Relaxed structures from a DFT study of As on Si's site next to F on C's site in SiC (P63mc)

They can include metastable forms and reference structures, such as a clean host or a free molecule. Learned potentials proposed many of the starting structures, and made any amorphous part.

A periodic cell (AsC199FSi199, charge +2), relaxed in r2SCAN:
400
Lattice="15.3894 0 0 -7.6947 13.3276 0 0 0 20.1543" pbc="T T T"
C -0.005 0.008 1.883
C 3.082 0.008 1.883
C 6.156 0.001 1.887
C 9.233 0 1.889
C 12.311 0.001 1.887
C -1.54 2.667 1.887
C 1.539 2.67 1.887
C 4.618 2.667 1.887
C 7.695 2.664 1.888
C 10.772 2.664 1.888
C 0 5.334 1.888
C 3.078 5.334 1.888
C 6.155 5.329 1.886
C 9.233 5.328 1.887
C 12.311 5.329 1.886
C -1.538 7.998 1.888
C 1.539 7.998 1.889
C 4.616 7.998 1.888
C 7.692 7.988 1.884
C 10.774 7.988 1.884
C -6.156 10.663 1.906
C -3.073 10.665 1.885
C 0 10.663 1.89
C 3.078 10.663 1.89
C 6.15 10.665 1.885
Si -0.002 1.789 2.512
Si 3.079 1.789 2.512
Si 6.156 1.779 2.516
Si 9.233 1.777 2.517
Si 12.311 1.779 2.516
Si -1.537 4.444 2.514
Si 1.539 4.448 2.515
Si 4.615 4.444 2.514
Si 7.693 4.439 2.516
Si 10.774 4.439 2.516
Si -3.069 7.1 2.511
Si 0.002 7.109 2.516
Si 3.076 7.109 2.516
Si 6.147 7.1 2.511
Si 9.233 7.098 2.51
Si -4.592 9.756 2.472
Si -1.533 9.772 2.515
Si 1.539 9.774 2.517
Si 4.61 9.772 2.515
Si 7.669 9.756 2.472
Si -3.074 12.445 2.509
Si 0.001 12.44 2.516
Si 3.076 12.44 2.516
Si 6.151 12.445 2.509
Si -6.156 12.474 2.476
C 0.002 1.783 4.412
C 3.076 1.783 4.412
C 6.154 1.778 4.414
C 9.233 1.776 4.415
C 12.313 1.778 4.414
C -1.536 4.445 4.411
C 1.539 4.449 4.413
C 4.613 4.445 4.411
C 7.693 4.439 4.414
C 10.774 4.439 4.414
C -3.072 7.101 4.409
C -0.001 7.113 4.415
C 3.078 7.113 4.415
C 6.149 7.101 4.409
C 9.233 7.1 4.413
C -4.601 9.755 4.41
C -1.546 9.776 4.418
C 1.539 9.776 4.416
C 4.623 9.776 4.418
C 7.678 9.755 4.41
C -3.079 12.443 4.412
C -0.001 12.44 4.415
C 3.078 12.44 4.415
C 6.156 12.443 4.412
C -6.156 12.457 4.409
Si 9.233 10.649 4.629
Si 3.099 0.021 5.031
Si 6.163 0.006 5.035
Si 9.233 0.001 5.037
Si 12.304 0.006 5.035
Si 15.368 0.021 5.031
Si -1.542 2.673 5.034
Si 1.539 2.678 5.035
Si 4.619 2.673 5.034
Si 7.695 2.663 5.038
Si 10.772 2.663 5.038
Si 0 5.336 5.037
Si 3.077 5.336 5.037
Si 6.152 5.321 5.037
Si 9.233 5.314 5.039
Si 12.314 5.321 5.037
Si -1.537 7.996 5.037
Si 1.539 7.999 5.038
Si 4.615 7.996 5.037
Si 7.686 7.958 5.025
Si 10.781 7.958 5.025
Si -3.07 10.676 5.027
Si 0.001 10.665 5.035
Si 3.076 10.665 5.035
Si 6.148 10.676 5.027
C 6.156 0.003 6.928
C 12.311 0.003 6.928
C -0.029 0.067 6.927
C 3.106 0.067 6.927
C -1.543 2.687 6.924
C 1.539 2.688 6.926
C 4.621 2.687 6.924
C 7.693 2.659 6.929
C 10.774 2.659 6.929
C -3.07 5.315 6.926
C 0 5.341 6.926
C 3.078 5.341 6.926
C 6.147 5.315 6.926
C 9.233 5.312 6.929
C -4.566 7.913 6.913
C 7.643 7.913 6.913
C -1.542 8.001 6.927
C 1.539 8.002 6.928
C 4.62 8.001 6.927
C -3.124 10.663 6.922
C -0.008 10.66 6.926
C 3.085 10.66 6.926
C 6.202 10.663 6.922
C 1.539 13.324 6.927
F -6.156 11.4 7.007
As 9.233 8.865 7.516
Si 1.539 0.936 7.569
Si 4.647 0.937 7.564
Si 7.7 0.887 7.562
Si 10.766 0.887 7.562
Si 13.819 0.937 7.564
Si 9.233 3.538 7.562
Si -0.003 3.571 7.562
Si 3.081 3.571 7.562
Si 6.158 3.553 7.562
Si 12.309 3.553 7.562
Si -1.541 6.217 7.562
Si 1.539 6.226 7.56
Si 4.618 6.217 7.562
Si 7.685 6.167 7.569
Si 10.782 6.167 7.569
Si -3.074 8.87 7.57
Si 0.001 8.883 7.562
Si 3.077 8.883 7.562
Si 6.152 8.87 7.57
Si -1.529 11.56 7.566
Si 1.539 11.553 7.562
Si 4.607 11.56 7.566
Si -4.463 11.711 7.634
Si 7.54 11.711 7.634
C 1.539 0.898 9.458
C 4.619 0.894 9.457
C 7.694 0.885 9.455
C 10.772 0.885 9.455
C 13.848 0.894 9.457
C 9.233 3.546 9.456
C -0.002 3.558 9.455
C 3.079 3.558 9.455
C 6.156 3.551 9.456
C 12.311 3.551 9.456
C -1.541 6.219 9.455
C 1.539 6.222 9.454
C 4.618 6.219 9.455
C 7.693 6.205 9.457
C 10.773 6.205 9.457
C -3.085 8.882 9.455
C -0.002 8.885 9.454
C 3.079 8.885 9.454
C 6.162 8.882 9.455
C 9.233 8.852 9.503
C -1.543 11.549 9.454
C 1.539 11.549 9.454
C 4.62 11.549 9.454
C -4.617 11.558 9.454
C 7.694 11.558 9.454
Si -0.001 0.026 10.097
Si 3.078 0.026 10.097
Si 6.158 0.003 10.085
Si 12.308 0.003 10.085
Si -1.54 2.673 10.086
Si 1.539 2.681 10.085
Si 4.617 2.673 10.086
Si 7.694 2.662 10.083
Si 10.772 2.662 10.083
Si -3.074 5.324 10.086
Si 0 5.335 10.082
Si 3.077 5.335 10.082
Si 6.151 5.324 10.086
Si 9.233 5.319 10.087
Si -1.536 7.992 10.083
Si 1.539 7.996 10.081
Si 4.613 7.992 10.083
Si 7.682 7.969 10.096
Si 10.785 7.969 10.096
Si -3.067 10.652 10.092
Si 0.003 10.659 10.082
Si 3.075 10.659 10.082
Si 6.144 10.652 10.092
Si 9.233 10.654 10.082
Si 1.539 13.326 10.083
C 0 0.002 11.971
C 3.077 0.002 11.971
C 6.155 -0.001 11.968
C 9.233 -0.001 11.968
C 12.312 -0.001 11.968
C -1.539 2.666 11.97
C 1.539 2.668 11.969
C 4.616 2.666 11.97
C 7.694 2.663 11.969
C 10.773 2.663 11.969
C -3.077 5.329 11.97
C 0 5.332 11.968
C 3.078 5.332 11.968
C 6.154 5.329 11.97
C 9.233 5.327 11.97
C -4.615 7.991 11.974
C -1.54 7.996 11.968
C 1.539 7.998 11.967
C 4.617 7.996 11.968
C 7.692 7.991 11.974
C -6.156 10.662 11.959
C -3.08 10.662 11.968
C -0.001 10.662 11.967
C 3.078 10.662 11.967
C 6.158 10.662 11.968
Si 0 1.783 12.604
Si 3.078 1.783 12.604
Si 6.156 1.778 12.602
Si 9.233 1.776 12.601
Si 12.311 1.778 12.602
Si -1.538 4.443 12.603
Si 1.539 4.446 12.602
Si 4.615 4.443 12.603
Si 7.693 4.439 12.602
Si 10.773 4.439 12.602
Si -3.074 7.103 12.606
Si 0.001 7.108 12.601
Si 3.076 7.108 12.601
Si 6.151 7.103 12.606
Si 9.233 7.101 12.605
Si -4.616 9.769 12.601
Si -1.537 9.772 12.601
Si 1.539 9.773 12.6
Si 4.614 9.772 12.601
Si 7.693 9.769 12.601
Si -6.156 12.441 12.602
Si -3.076 12.44 12.603
Si 0.001 12.439 12.601
Si 3.077 12.439 12.601
Si 6.153 12.44 12.603
C 0 1.777 14.495
C 3.077 1.777 14.495
C 6.155 1.776 14.494
C 9.233 1.776 14.494
C 12.312 1.776 14.494
C -1.538 4.442 14.495
C 1.539 4.443 14.494
C 4.616 4.442 14.495
C 7.694 4.441 14.495
C 10.773 4.441 14.495
C -3.077 7.107 14.496
C 0 7.109 14.493
C 3.077 7.109 14.493
C 6.154 7.107 14.496
C 9.233 7.106 14.495
C -4.618 9.773 14.492
C -1.54 9.774 14.493
C 1.539 9.774 14.493
C 4.617 9.774 14.493
C 7.696 9.773 14.492
C -6.156 12.438 14.492
C -3.079 12.439 14.493
C 0 12.439 14.493
C 3.078 12.439 14.493
C 6.156 12.439 14.493
Si -0.001 0 15.117
Si 3.078 0 15.117
Si 6.157 0 15.117
Si 9.233 0 15.117
Si 12.31 0 15.117
Si -1.54 2.666 15.117
Si 1.539 2.667 15.118
Si 4.617 2.666 15.117
Si 7.695 2.664 15.117
Si 10.772 2.664 15.117
Si -3.078 5.329 15.118
Si 0 5.332 15.118
Si 3.077 5.332 15.118
Si 6.155 5.329 15.118
Si 9.233 5.328 15.117
Si -4.617 7.994 15.117
Si -1.538 7.996 15.118
Si 1.539 7.997 15.117
Si 4.616 7.996 15.118
Si 7.694 7.994 15.117
Si -6.156 10.661 15.116
Si -3.078 10.662 15.116
Si 0 10.662 15.116
Si 3.077 10.662 15.116
Si 6.155 10.662 15.116
C 0 0 17.005
C 3.077 0 17.005
C 6.156 0 17.005
C 9.233 -0.001 17.006
C 12.311 0 17.005
C -1.539 2.666 17.005
C 1.539 2.667 17.005
C 4.616 2.666 17.005
C 7.694 2.665 17.006
C 10.772 2.665 17.006
C -3.078 5.331 17.006
C 0 5.332 17.006
C 3.077 5.332 17.006
C 6.155 5.331 17.006
C 9.233 5.33 17.005
C -4.617 7.996 17.006
C -1.539 7.997 17.006
C 1.539 7.997 17.005
C 4.616 7.997 17.006
C 7.695 7.996 17.006
C -6.156 10.662 17.005
C -3.079 10.662 17.005
C 0 10.662 17.005
C 3.077 10.662 17.005
C 6.156 10.662 17.005
Si 1.539 0.891 17.631
Si 4.618 0.89 17.632
Si 7.695 0.888 17.634
Si 10.772 0.888 17.634
Si 13.849 0.89 17.632
Si -0.001 3.555 17.634
Si 3.078 3.555 17.634
Si 6.156 3.553 17.634
Si 9.233 3.552 17.634
Si 12.311 3.553 17.634
Si -1.539 6.219 17.634
Si 1.539 6.22 17.634
Si 4.616 6.219 17.634
Si 7.694 6.217 17.632
Si 10.772 6.217 17.632
Si -3.077 8.884 17.632
Si 0 8.885 17.634
Si 3.077 8.885 17.634
Si 6.154 8.884 17.632
Si 9.233 8.884 17.631
Si -4.617 11.551 17.631
Si -1.538 11.551 17.632
Si 1.539 11.551 17.634
Si 4.615 11.551 17.632
Si 7.694 11.551 17.631
C 1.539 0.891 19.529
C 4.618 0.89 19.529
C 7.695 0.888 19.531
C 10.772 0.888 19.531
C 13.849 0.89 19.529
C -0.001 3.555 19.53
C 3.078 3.555 19.53
C 6.156 3.553 19.53
C 9.233 3.553 19.531
C 12.311 3.553 19.53
C -1.54 6.22 19.531
C 1.539 6.221 19.531
C 4.617 6.22 19.531
C 7.695 6.217 19.529
C 10.772 6.217 19.529
C -3.078 8.885 19.53
C 0 8.886 19.531
C 3.077 8.886 19.531
C 6.155 8.885 19.53
C 9.233 8.885 19.533
C -4.617 11.551 19.533
C -1.538 11.551 19.53
C 1.539 11.551 19.531
C 4.615 11.551 19.53
C 7.694 11.551 19.533
Si -0.003 0.006 20.141
Si 3.08 0.006 20.141
Si 6.157 0.001 20.149
Si 12.31 0.001 20.149
Si -1.54 2.668 20.149
Si 1.539 2.67 20.148
Si 4.617 2.668 20.149
Si -3.077 5.329 20.149
Si 6.154 5.329 20.149
Si 9.233 5.328 20.149
Si -4.615 7.991 20.141
Si -1.537 7.996 20.149
Si 4.614 7.996 20.149
Si 7.692 7.991 20.141
Si -6.156 10.663 20.139
Si -3.074 10.662 20.141
Si 6.151 10.662 20.141
Si 9.233 0 20.151
Si 7.695 2.665 20.151
Si 10.772 2.665 20.151
Si 0 5.333 20.15
Si 3.077 5.333 20.15
Si 1.539 7.997 20.151
Si 0.001 10.662 20.15
Si 3.076 10.662 20.15

A periodic cell (AsC199FSi199, charge +1, net moment 1 μB), relaxed in r2SCAN:
400
Lattice="15.3894 0 0 -7.6947 13.3276 0 0 0 20.1543" pbc="T T T"
Si 3.078 5.329 -0.002
Si 6.155 5.329 -0.001
Si -4.617 7.994 -0.001
Si -1.54 7.995 -0.001
Si 1.537 7.993 -0.001
C 1.547 2.664 1.877
C 4.617 2.663 1.887
C 7.691 2.663 1.886
C 10.757 2.666 1.866
C 13.847 2.652 1.889
C -0.003 5.324 1.896
C 3.077 5.327 1.89
C 6.155 5.328 1.889
C 9.233 5.327 1.889
C 12.312 5.324 1.895
C -1.54 7.992 1.891
C 1.536 7.99 1.89
C 4.615 7.991 1.889
C 7.694 7.992 1.889
C 10.773 7.991 1.89
C -3.078 10.659 1.888
C -0.002 10.658 1.888
C 3.074 10.652 1.884
C 6.154 10.655 1.884
C 9.234 10.654 1.885
C -4.616 13.324 1.885
C -1.54 13.325 1.887
C 1.535 13.323 1.884
C 4.61 13.308 1.866
C 7.697 13.313 1.875
Si 0.023 1.757 2.474
Si 3.084 1.772 2.513
Si 6.155 1.774 2.516
Si 9.226 1.772 2.511
Si 12.275 1.753 2.458
Si -1.541 4.439 2.506
Si 1.541 4.439 2.517
Si 4.617 4.44 2.519
Si 7.693 4.439 2.518
Si 10.768 4.438 2.515
Si -3.078 7.106 2.521
Si -0.003 7.106 2.52
Si 3.077 7.104 2.519
Si 6.155 7.104 2.519
Si 9.233 7.104 2.519
Si -4.615 9.768 2.516
Si -1.54 9.771 2.518
Si 1.534 9.767 2.516
Si 4.614 9.767 2.515
Si 7.695 9.767 2.515
Si -6.15 12.428 2.509
Si -3.077 12.435 2.516
Si -0.003 12.435 2.516
Si 3.068 12.425 2.505
Si 6.153 12.429 2.503
C 12.266 1.741 4.338
C 0.025 1.752 4.375
C 3.082 1.773 4.412
C 6.156 1.775 4.413
C 9.231 1.773 4.411
C 1.539 4.438 4.419
C 4.617 4.441 4.416
C 7.695 4.44 4.415
C 10.773 4.436 4.415
C -3.075 7.098 4.418
C -0.006 7.099 4.418
C 3.076 7.104 4.416
C 6.156 7.105 4.415
C 9.235 7.104 4.415
C -4.613 9.768 4.412
C -1.541 9.77 4.415
C 1.532 9.765 4.411
C 4.614 9.768 4.413
C 7.696 9.769 4.413
C -6.149 12.428 4.407
C -3.078 12.437 4.413
C -0.003 12.436 4.413
C 3.064 12.421 4.403
C 6.153 12.43 4.406
C -1.541 4.407 4.453
Si 13.834 2.588 4.748
Si 6.155 -0.001 5.037
Si 1.552 2.665 5.028
Si 4.622 2.665 5.039
Si 7.692 2.664 5.037
Si 10.765 2.662 5.027
Si 0.011 5.331 5.044
Si 3.083 5.331 5.042
Si 6.157 5.329 5.039
Si 9.231 5.33 5.04
Si -1.541 7.996 5.041
Si 1.538 7.993 5.04
Si 4.617 7.991 5.039
Si 7.695 7.992 5.038
Si 10.772 7.994 5.039
Si 3.069 10.647 5.033
Si 6.154 10.649 5.034
Si -3.078 10.661 5.037
Si -0.003 10.66 5.037
Si 9.238 10.651 5.033
Si -4.613 13.324 5.035
Si 1.533 13.323 5.034
Si 4.596 13.292 5.01
Si 7.704 13.298 5.014
Si 12.299 5.327 5.051
F 13.696 1.966 6.401
C 3.081 0 6.925
C 6.156 0.002 6.926
C 9.233 0 6.925
C 1.603 2.655 6.92
C 4.632 2.669 6.928
C 7.694 2.666 6.926
C 10.766 2.659 6.922
C 3.084 5.336 6.933
C 6.16 5.332 6.929
C 9.236 5.333 6.929
C -3.088 5.384 6.933
C 0.027 5.42 6.932
C -4.622 8.014 6.928
C -1.54 8.014 6.93
C 1.545 8.011 6.929
C 4.618 7.995 6.929
C 7.697 7.995 6.928
C 3.064 10.646 6.923
C -6.149 10.657 6.924
C -3.078 10.668 6.927
C -0.001 10.667 6.927
C 6.156 10.652 6.926
C -7.676 13.3 6.916
C 4.58 13.263 6.918
Si 13.834 0.645 7.567
Si 1.554 0.885 7.565
Si 4.622 0.893 7.558
Si 7.693 0.891 7.558
Si 10.765 0.884 7.563
As -0.054 3.573 7.577
Si 3.106 3.563 7.566
Si 6.163 3.557 7.56
Si 9.228 3.555 7.56
Si 12.181 3.669 7.647
Si 4.624 6.222 7.562
Si 7.696 6.22 7.56
Si 10.759 6.247 7.567
Si -1.543 6.256 7.573
Si 1.567 6.251 7.574
Si -3.081 8.897 7.562
Si 0.003 8.895 7.562
Si 3.079 8.882 7.561
Si 6.158 8.876 7.559
Si 9.233 8.887 7.56
Si 4.594 11.502 7.561
Si 7.708 11.517 7.56
Si -4.613 11.552 7.559
Si -1.539 11.555 7.559
Si 1.535 11.55 7.558
C 13.848 0.912 9.406
C 1.541 0.902 9.454
C 4.618 0.894 9.454
C 7.695 0.893 9.453
C 10.77 0.899 9.454
C 0.031 3.59 9.542
C 3.088 3.562 9.458
C 6.159 3.558 9.456
C 9.232 3.558 9.455
C 12.289 3.582 9.506
C -1.537 6.228 9.465
C 1.549 6.235 9.463
C 4.621 6.225 9.457
C 7.697 6.224 9.455
C 10.77 6.234 9.46
C -3.078 8.893 9.457
C 0.002 8.892 9.457
C 3.082 8.891 9.456
C 6.158 8.889 9.454
C 9.232 8.893 9.455
C -4.617 11.557 9.454
C -1.539 11.556 9.454
C 1.54 11.555 9.454
C 4.617 11.553 9.454
C 7.694 11.557 9.452
Si 0.012 0.008 10.073
Si 3.083 0.005 10.08
Si 6.157 0.004 10.079
Si 9.229 0.004 10.079
Si 12.297 0.005 10.074
Si -1.545 2.69 10.08
Si 1.566 2.675 10.102
Si 4.624 2.67 10.082
Si 7.694 2.669 10.081
Si 10.756 2.673 10.101
Si 3.085 5.339 10.086
Si 6.159 5.335 10.081
Si 9.234 5.337 10.082
Si -3.086 5.36 10.106
Si 0.013 5.37 10.109
Si -4.618 8.009 10.084
Si -1.538 8.01 10.085
Si 1.543 8.01 10.086
Si 4.619 8.001 10.081
Si 7.696 8 10.08
Si -6.153 10.667 10.081
Si -3.077 10.669 10.08
Si 0 10.668 10.08
Si 3.076 10.665 10.082
Si 6.156 10.663 10.081
C -0.004 0.009 11.957
C 3.078 0.006 11.966
C 6.156 0.004 11.967
C 9.234 0.004 11.966
C 12.316 0.008 11.958
C -1.539 2.669 11.964
C 1.546 2.669 11.98
C 4.619 2.669 11.969
C 7.695 2.669 11.969
C 10.769 2.668 11.98
C -3.077 5.345 11.984
C 0.002 5.347 11.986
C 3.08 5.336 11.972
C 6.157 5.335 11.968
C 9.234 5.335 11.969
C -4.617 8.004 11.971
C -1.538 8.005 11.972
C 1.54 8.004 11.972
C 4.618 8.001 11.968
C 7.695 8 11.967
C -6.156 10.668 11.967
C -3.078 10.668 11.968
C 0.001 10.668 11.968
C 3.079 10.667 11.968
C 6.157 10.666 11.966
Si 0.002 1.783 12.599
Si 3.084 1.78 12.606
Si 6.157 1.78 12.6
Si 9.23 1.779 12.605
Si 12.31 1.782 12.601
Si 4.62 4.446 12.601
Si 7.695 4.446 12.6
Si 10.771 4.449 12.605
Si -1.538 4.452 12.604
Si 1.543 4.45 12.607
Si -3.077 7.12 12.609
Si 0.001 7.122 12.611
Si 3.079 7.114 12.602
Si 6.157 7.111 12.599
Si 9.234 7.113 12.6
Si -4.617 9.78 12.601
Si -1.539 9.781 12.601
Si 1.539 9.78 12.601
Si 4.617 9.777 12.599
Si 7.696 9.776 12.598
Si -6.155 12.444 12.595
Si -3.077 12.443 12.599
Si 0 12.443 12.599
Si 3.078 12.443 12.595
Si 6.156 12.442 12.594
C 0 1.78 14.492
C 3.08 1.779 14.497
C 6.156 1.779 14.493
C 9.232 1.778 14.496
C 12.312 1.779 14.493
C -1.539 4.445 14.496
C 1.54 4.446 14.498
C 4.617 4.445 14.495
C 7.695 4.445 14.494
C 10.772 4.446 14.497
C -3.078 7.114 14.5
C 0 7.114 14.501
C 3.078 7.111 14.495
C 6.156 7.11 14.494
C 9.234 7.111 14.494
C -4.617 9.777 14.494
C -1.539 9.778 14.495
C 1.539 9.777 14.495
C 4.617 9.776 14.492
C 7.695 9.776 14.491
C -6.157 12.443 14.489
C -3.078 12.442 14.493
C 0 12.441 14.493
C 3.079 12.442 14.489
C 6.156 12.442 14.488
Si 0 0.002 15.113
Si 3.078 0.001 15.116
Si 6.156 0.002 15.116
Si 9.233 0.001 15.115
Si 12.312 0.001 15.113
Si -1.539 2.667 15.116
Si 1.54 2.668 15.117
Si 4.619 2.668 15.118
Si 7.694 2.667 15.117
Si 10.772 2.668 15.116
Si -3.078 5.335 15.118
Si 0.001 5.335 15.119
Si 3.079 5.334 15.119
Si 6.156 5.333 15.117
Si 9.233 5.334 15.117
Si -4.618 8 15.119
Si -1.539 8.002 15.122
Si 1.54 8 15.12
Si 4.617 7.998 15.117
Si 7.695 7.998 15.116
Si -6.156 10.664 15.114
Si -3.078 10.665 15.117
Si 0 10.665 15.117
Si 3.078 10.664 15.114
Si 6.156 10.663 15.113
C 0 -0.001 17.002
C 3.078 -0.001 17.004
C 6.155 0 17.004
C 9.233 -0.001 17.003
C 12.311 -0.001 17.002
C -1.539 2.665 17.004
C 1.539 2.666 17.005
C 4.617 2.666 17.005
C 7.693 2.666 17.004
C 10.772 2.666 17.004
C -3.078 5.332 17.007
C -0.001 5.332 17.007
C 3.078 5.332 17.007
C 6.156 5.332 17.006
C 9.233 5.333 17.005
C -4.617 7.997 17.007
C -1.539 7.997 17.009
C 1.539 7.997 17.008
C 4.617 7.997 17.005
C 7.695 7.997 17.005
C -6.156 10.662 17.003
C -3.078 10.662 17.006
C -0.001 10.662 17.006
C 3.077 10.661 17.002
C 6.156 10.661 17.001
Si 1.539 0.887 17.631
Si 4.617 0.888 17.633
Si 7.694 0.888 17.633
Si 10.771 0.887 17.629
Si 13.85 0.887 17.629
Si 0 3.554 17.633
Si 3.079 3.555 17.633
Si 6.155 3.554 17.635
Si 9.231 3.555 17.63
Si 12.311 3.554 17.632
Si -1.539 6.22 17.636
Si 1.539 6.219 17.636
Si 4.617 6.22 17.635
Si 7.694 6.22 17.635
Si 10.772 6.22 17.636
Si -3.079 8.886 17.637
Si 0 8.885 17.637
Si 3.078 8.884 17.634
Si 6.156 8.884 17.633
Si 9.233 8.885 17.634
Si -4.617 11.55 17.634
Si 1.538 11.55 17.633
Si 4.616 11.547 17.628
Si 7.694 11.548 17.63
Si -1.539 11.551 17.635
C 1.539 0.886 19.527
C 4.616 0.887 19.529
C 7.693 0.887 19.528
C 10.77 0.885 19.524
C 13.849 0.883 19.526
C -0.001 3.551 19.53
C 3.079 3.553 19.527
C 6.155 3.553 19.53
C 9.228 3.554 19.524
C 12.31 3.551 19.529
C -1.54 6.217 19.534
C 1.537 6.216 19.534
C 4.616 6.217 19.532
C 7.694 6.218 19.531
C 10.773 6.216 19.533
C -3.078 8.883 19.532
C -0.001 8.883 19.533
C 3.076 8.88 19.53
C 6.155 8.881 19.529
C 9.234 8.881 19.53
C -4.617 11.548 19.53
C -1.54 11.549 19.53
C 1.538 11.547 19.529
C 4.615 11.542 19.522
C 7.694 11.544 19.525
Si 1.544 2.664 20.142
Si 7.692 2.664 20.149
Si 10.763 2.665 20.136
Si 13.849 2.661 20.141
Si 3.076 10.656 20.148
Si 6.155 10.656 20.147
Si 9.234 10.657 20.149
Si -4.616 13.325 20.149
Si 1.536 13.324 20.147
Si 4.613 13.316 20.134
Si 7.696 13.319 20.139
Si 4.617 2.664 20.15
Si -0.002 5.328 20.152
Si 9.232 5.329 20.151
Si 12.311 5.328 20.151
Si 4.616 7.993 20.152
Si 7.694 7.993 20.152
Si -3.078 10.66 20.152
Si -0.002 10.66 20.152
Si -1.54 13.325 20.151
